Relaxed structures from a DFT study of the aqueous cleavage of the Ge-S bond of Ge(OH)3-SGeH3 (a cluster model of sulfur-passivated germanium) by HF; 3 further explicit waters

They can include metastable forms and fragments. Learned potentials proposed many of the starting structures.

The reactants' complex (1 F, 2 Ge, 13 H, 6 O and 1 S atoms, singlet), relaxed in B3LYP-D4 in a continuum of water:
23
pbc="F F F"
O 1.393 0.357 -0.21
Ge 0.202 -0.072 -1.455
O -0.852 1.29 -1.892
O -0.807 -1.344 -0.635
S 1.146 -0.78 -3.305
Ge 2.683 -2.247 -2.451
F -2.117 2.031 0.321
O 0.225 2.094 1.558
O -0.716 0.164 3.254
O -2.292 -0.186 1.223
H 1.024 1.005 0.444
H -1.363 1.615 -1.103
H -1.363 -1.839 -1.26
H 1.961 -3.174 -1.466
H 3.797 -1.435 -1.777
H 3.169 -2.977 -3.708
H -1.711 -0.151 2.059
H -0.646 2.241 1.109
H 0.605 2.97 1.723
H -0.07 -0.546 3.391
H -0.22 0.891 2.806
H -1.776 -0.729 0.55
H -2.273 0.821 0.825

The products' complex (1 F, 2 Ge, 13 H, 6 O and 1 S atoms, singlet), relaxed in B3LYP-D4 in a continuum of water:
23
pbc="F F F"
O 0.806 2.109 0.392
Ge -0.197 1.93 -1.037
O -1.928 2.134 -0.827
O 0.11 0.44 -1.951
S 3.062 -0.85 -1.504
Ge 2.22 -1.909 0.331
F 0.28 3.27 -2.072
O -0.484 0.908 2.417
O -1.462 -1.666 -0.936
O -2.571 0.074 0.818
H -2.249 -0.668 0.241
H -2.291 1.433 -0.221
H 1.044 0.129 -1.874
H 3.398 -2.4 1.184
H 1.329 -0.919 1.088
H 1.416 -3.069 -0.27
H 3.597 0.187 -0.823
H 0.381 1.663 1.182
H 0.009 0.123 2.702
H -0.871 -0.993 -1.342
H -0.861 -2.316 -0.539
H -1.27 0.553 1.938
H -3.467 -0.163 1.103

An intermediate (1 F, 2 Ge, 13 H, 6 O and 1 S atoms, singlet), relaxed in B3LYP-D4 in a continuum of water:
23
pbc="F F F"
O 0.421 -0.295 0.701
Ge -0.962 -0.96 -0.607
O -2.038 0.368 0.005
O -0.875 -2.483 0.346
S 0.327 -0.6 -2.385
Ge 2.443 -0.92 -1.622
F -2.363 -1.608 -1.655
O -0.21 -0.674 3.244
O 1.129 2.211 0.487
O -1.244 2.927 -0.605
H 0.176 -0.451 1.661
H -2.924 0.254 -0.379
H -1.493 -3.13 -0.028
H 2.476 -2.165 -0.728
H 2.942 0.333 -0.891
H 3.223 -1.142 -2.929
H 0.338 2.595 0.027
H -1.175 -0.68 3.353
H 0.076 -1.55 3.551
H 1.855 2.263 -0.155
H 0.696 0.677 0.617
H -1.231 3.017 -1.57
H -1.587 2.014 -0.438

An intermediate (1 F, 2 Ge, 13 H, 6 O and 1 S atoms, singlet), relaxed in B3LYP-D4 in a continuum of water:
23
pbc="F F F"
O -0.3 1.676 -0.172
Ge 0.827 0.134 -0.087
O 0.268 -0.075 1.631
O -0.133 -0.671 -1.411
S 2.643 1.348 -0.575
Ge 4.258 -0.203 -0.917
F 1.802 -1.482 0.102
O -2.843 -0.68 -1.408
O -2.711 1.274 0.277
O -2.229 0.282 2.613
H -0.208 2.141 -1.018
H -1.684 1.498 0.071
H 0.249 -1.544 -1.597
H 5.432 0.658 -1.423
H 4.634 -0.895 0.401
H 3.821 -1.202 -1.996
H 0.706 -0.855 2.008
H -1.854 -0.765 -1.443
H -3.163 -1.518 -1.04
H -2.677 0.879 1.216
H -2.904 0.497 -0.354
H -1.298 0.083 2.33
H -2.636 -0.58 2.795
